Relaxed structures: I41md NbAs(103) on F-43m SiGe(110)

4 cells of NbAs(103) on 5 of SiGe(110), with [010] along [1-1-2]; the film is strained by +4.3% and −4.0% in the plane and +0.5% along its normal. The learned potential PET-MAD placed the film on the substrate, for up to three pairs of terminations. DFT then relaxed up to 6 Å on each side of the interface, with the rest of the substrate held and the rest of the film rigid, and the same atoms of each slab alone.

The interface (40 As, 60 Ge, 10 H, 40 Nb and 60 Si atoms), relaxed in r2SCAN+rVV10:
210
Lattice="3.9106 5.5305 0 -11.7319 11.061 0 0 0 50.4" pbc="T T F"
H 0.014 0.519 7.281
H -1.949 3.64 7.251
H 1.962 3.64 7.251
H 0.014 6.05 7.281
H -3.897 6.05 7.281
H -5.86 9.171 7.251
H -1.949 9.171 7.251
H -7.808 11.581 7.281
H -3.897 11.581 7.281
H -5.86 14.701 7.251
Si 0.007 1.399 8.488
Ge -1.948 2.748 8.503
Si -3.903 6.929 8.488
Si 0.007 6.929 8.488
Ge -5.858 8.278 8.503
Ge -1.948 8.278 8.503
Si -7.814 12.46 8.488
Si -3.903 12.46 8.488
Ge -9.769 13.809 8.503
Ge -5.858 13.809 8.503
Si -1.95 4.153 10.422
Si 1.961 4.153 10.422
Ge -3.903 5.533 10.423
Ge 0.007 5.533 10.423
Si -9.771 9.684 10.422
Si -5.86 9.684 10.422
Si -1.95 9.684 10.422
Ge -11.725 11.063 10.423
Ge -7.814 11.063 10.423
Ge -3.903 11.063 10.423
Si 0.003 1.384 12.376
Ge -1.952 2.767 12.378
Si -3.908 6.914 12.376
Si 0.003 6.914 12.376
Ge -5.862 8.297 12.378
Ge -1.952 8.297 12.378
Si -7.819 12.445 12.376
Si -3.908 12.445 12.376
Ge -9.773 13.828 12.378
Ge -5.862 13.828 12.378
Ge 0 0 14.331
Si -1.955 4.148 14.331
Si 1.955 4.148 14.331
Ge -3.911 5.531 14.331
Ge 0 5.53 14.331
Si -9.777 9.678 14.331
Si -5.866 9.678 14.331
Si -1.955 9.678 14.331
Ge -7.821 11.061 14.331
Ge -3.911 11.061 14.331
Si 0 1.383 16.287
Ge -1.955 2.765 16.287
Ge 1.955 2.765 16.287
Si -3.911 6.913 16.287
Si 0 6.913 16.287
Ge -5.866 8.296 16.287
Ge -1.955 8.296 16.287
Si -7.821 12.444 16.287
Si -3.911 12.444 16.287
Ge -5.866 13.826 16.287
Ge 0 0 18.242
Si -1.955 4.148 18.242
Si 1.955 4.148 18.242
Ge -3.911 5.531 18.242
Ge 0 5.53 18.242
Si -9.777 9.678 18.242
Si -5.866 9.678 18.242
Si -1.955 9.678 18.242
Ge -7.821 11.061 18.242
Ge -3.911 11.061 18.242
Si 0 1.383 20.198
Ge -1.955 2.765 20.198
Ge 1.955 2.765 20.198
Si -3.911 6.913 20.198
Si 0 6.913 20.198
Ge -5.866 8.296 20.198
Ge -1.955 8.296 20.198
Si -7.821 12.444 20.198
Si -3.911 12.444 20.198
Ge -5.866 13.826 20.198
Ge 0 0 22.153
Si -1.955 4.148 22.153
Si 1.955 4.148 22.153
Ge -3.911 5.531 22.153
Ge 0 5.53 22.153
Si -9.777 9.678 22.153
Si -5.866 9.678 22.153
Si -1.955 9.678 22.153
Ge -7.821 11.061 22.153
Ge -3.911 11.061 22.153
Si 0 1.383 24.108
Ge -1.955 2.765 24.108
Ge 1.955 2.765 24.108
Si -3.911 6.913 24.108
Si 0 6.913 24.108
Ge -5.866 8.296 24.108
Ge -1.955 8.296 24.108
Si -7.821 12.444 24.108
Si -3.911 12.444 24.108
Ge -5.866 13.826 24.108
Ge -3.927 5.471 25.994
Ge 0.064 5.501 26.034
Si -2.001 9.699 25.99
Si 2 4.11 26.118
Si -1.921 4.169 26.062
Si -9.766 9.66 26.12
Si -5.878 9.717 26.065
Ge -11.708 11.064 26.077
Ge -7.843 11.1 26.123
Ge -3.927 11.098 26.06
Ge -1.994 8.146 27.765
Si -3.99 6.893 27.872
Si 0.055 7.008 27.881
Si 0.029 1.407 28.04
Ge -1.886 2.812 28.035
Ge -5.839 8.374 28.037
Si -3.867 12.511 27.99
Ge -5.861 13.803 28.107
Si -7.795 12.403 28.181
Ge -9.729 13.849 28.162
Si -2.07 9.534 29.609
Ge -4.024 5.335 29.655
Ge -0.045 5.739 29.841
Ge -7.842 16.416 29.833
Si -1.931 4.322 29.919
Ge -3.782 11.13 29.881
Si -5.657 9.613 30.104
Si 1.679 4.138 30.223
Si -9.696 9.532 30.182
Ge -7.693 10.992 30.167
As -2.553 8.582 31.726
As -8.365 13.97 31.844
As -4.577 5.909 31.917
As -10.47 11.372 31.985
As -1.632 3.8 32.23
As 0.404 6.693 32.167
Nb -5.155 8.313 32.443
As -7.494 9.25 32.433
As -5.501 12.146 32.357
Nb 0.85 2.735 32.457
Nb 2.719 5.318 32.536
Nb -3.231 11.017 32.496
Nb -2.181 6.3 33.03
Nb -0.261 9.072 33.023
Nb -7.976 11.727 32.989
Nb -6.084 14.552 32.976
As -0.574 1.486 34.375
As 1.395 4.22 34.447
As -6.4 6.993 34.422
As -4.421 9.745 34.42
Nb -1.177 3.884 34.968
As -3.489 5.12 34.979
Nb 0.776 6.633 34.953
As -1.53 7.876 34.968
Nb -7.016 9.39 35.011
As -9.364 10.642 34.969
Nb -5.09 12.155 34.982
As -7.424 13.407 34.971
Nb -9.998 13.052 35.642
Nb -8.037 15.831 35.641
Nb -4.106 7.525 35.661
Nb -2.152 10.29 35.66
As -2.484 2.694 36.946
As -0.528 5.459 36.946
As -8.35 8.225 36.946
As -6.394 10.99 36.946
As 0.412 0.848 37.584
As 2.368 3.613 37.584
Nb -3.145 5.087 37.586
As -5.454 6.378 37.584
Nb -1.19 7.852 37.586
As -3.498 9.143 37.584
Nb -9.011 10.617 37.586
Nb -7.056 13.383 37.586
Nb -0.233 3.246 38.241
Nb 1.722 6.012 38.241
Nb -6.099 8.777 38.241
Nb -4.144 11.542 38.241
As -2.497 6.679 39.554
As -0.542 9.444 39.554
As -8.363 12.209 39.554
As -6.408 14.974 39.554
As -1.609 2.104 40.142
As 0.346 4.869 40.142
As -7.475 7.635 40.142
As -5.52 10.4 40.142
Nb -5.104 6.337 40.218
Nb -3.149 9.102 40.218
Nb -10.971 11.867 40.218
Nb -9.015 14.632 40.218
Nb -2.274 4.502 40.99
Nb -0.319 7.267 40.99
Nb -8.14 10.032 40.99
Nb -6.185 12.797 40.99
As 1.318 2.466 42.216
As 3.274 5.231 42.216
As -4.548 7.997 42.216
As -2.592 10.762 42.216
Nb -1.198 2.107 42.596
Nb 0.758 4.872 42.596
Nb -7.064 7.638 42.596
Nb -5.108 10.403 42.596
Nb -4.045 5.622 42.881
Nb -2.089 8.387 42.881
Nb -9.911 11.152 42.881
Nb -7.955 13.918 42.881
As -1.466 5.892 43.178
As 0.49 8.658 43.178
As -7.332 11.423 43.178
As -5.376 14.188 43.178

The strained slab of I41md NbAs(103) alone (40 As and 40 Nb atoms), relaxed in r2SCAN+rVV10:
80
Lattice="3.9106 5.5305 0 -11.7319 11.061 0 0 0 25.6" pbc="T T F"
As -4.529 5.838 7.083
As -2.574 8.603 7.083
As -10.395 11.368 7.083
As -8.44 14.133 7.083
As -1.492 3.859 7.627
As 0.464 6.624 7.628
As -7.358 9.389 7.627
As -5.402 12.155 7.627
Nb 0.845 2.658 7.897
Nb 2.8 5.423 7.897
Nb -5.021 8.188 7.897
Nb -3.066 10.954 7.897
Nb -2.149 6.306 8.301
Nb -0.194 9.071 8.301
Nb -8.015 11.836 8.302
Nb -6.06 14.601 8.301
As -0.529 1.512 9.769
As 1.426 4.277 9.769
As -6.395 7.042 9.769
As -4.44 9.807 9.769
Nb -1.172 3.924 10.28
As -3.49 5.162 10.268
Nb 0.783 6.689 10.28
As -1.534 7.927 10.268
Nb -7.038 9.454 10.28
As -9.356 10.692 10.268
Nb -5.083 12.219 10.28
As -7.4 13.457 10.268
Nb -4.116 7.572 10.961
Nb -2.16 10.337 10.961
Nb -9.982 13.103 10.961
Nb -8.026 15.868 10.961
As -2.481 2.744 12.258
As -0.526 5.509 12.258
As -8.347 8.274 12.258
As -6.392 11.039 12.258
As 0.415 0.897 12.896
As 2.37 3.662 12.896
Nb -3.143 5.136 12.898
As -5.451 6.428 12.896
Nb -1.188 7.902 12.898
As -3.496 9.193 12.896
Nb -9.009 10.667 12.898
Nb -7.053 13.432 12.898
Nb -0.231 3.296 13.553
Nb 1.725 6.061 13.553
Nb -6.097 8.826 13.553
Nb -4.141 11.591 13.553
As -2.495 6.728 14.866
As -0.539 9.493 14.866
As -8.361 12.259 14.866
As -6.405 15.024 14.866
As -1.606 2.154 15.454
As 0.349 4.919 15.454
Nb -5.102 6.386 15.53
As -7.472 7.684 15.454
Nb -3.147 9.151 15.53
As -5.517 10.449 15.454
Nb -10.968 11.917 15.53
Nb -9.013 14.682 15.53
Nb -2.272 4.551 16.302
Nb -0.316 7.316 16.302
Nb -8.137 10.082 16.302
Nb -6.182 12.847 16.302
As 1.321 2.515 17.528
As 3.276 5.281 17.528
As -4.545 8.046 17.528
As -2.59 10.811 17.528
Nb -1.195 2.157 17.908
Nb 0.76 4.922 17.908
Nb -7.061 7.687 17.908
Nb -5.106 10.452 17.908
Nb -4.042 5.671 18.193
Nb -2.087 8.436 18.193
Nb -9.908 11.202 18.193
Nb -7.953 13.967 18.193
As -1.463 5.942 18.49
As 0.492 8.707 18.49
As -7.329 11.472 18.49
As -5.374 14.237 18.49
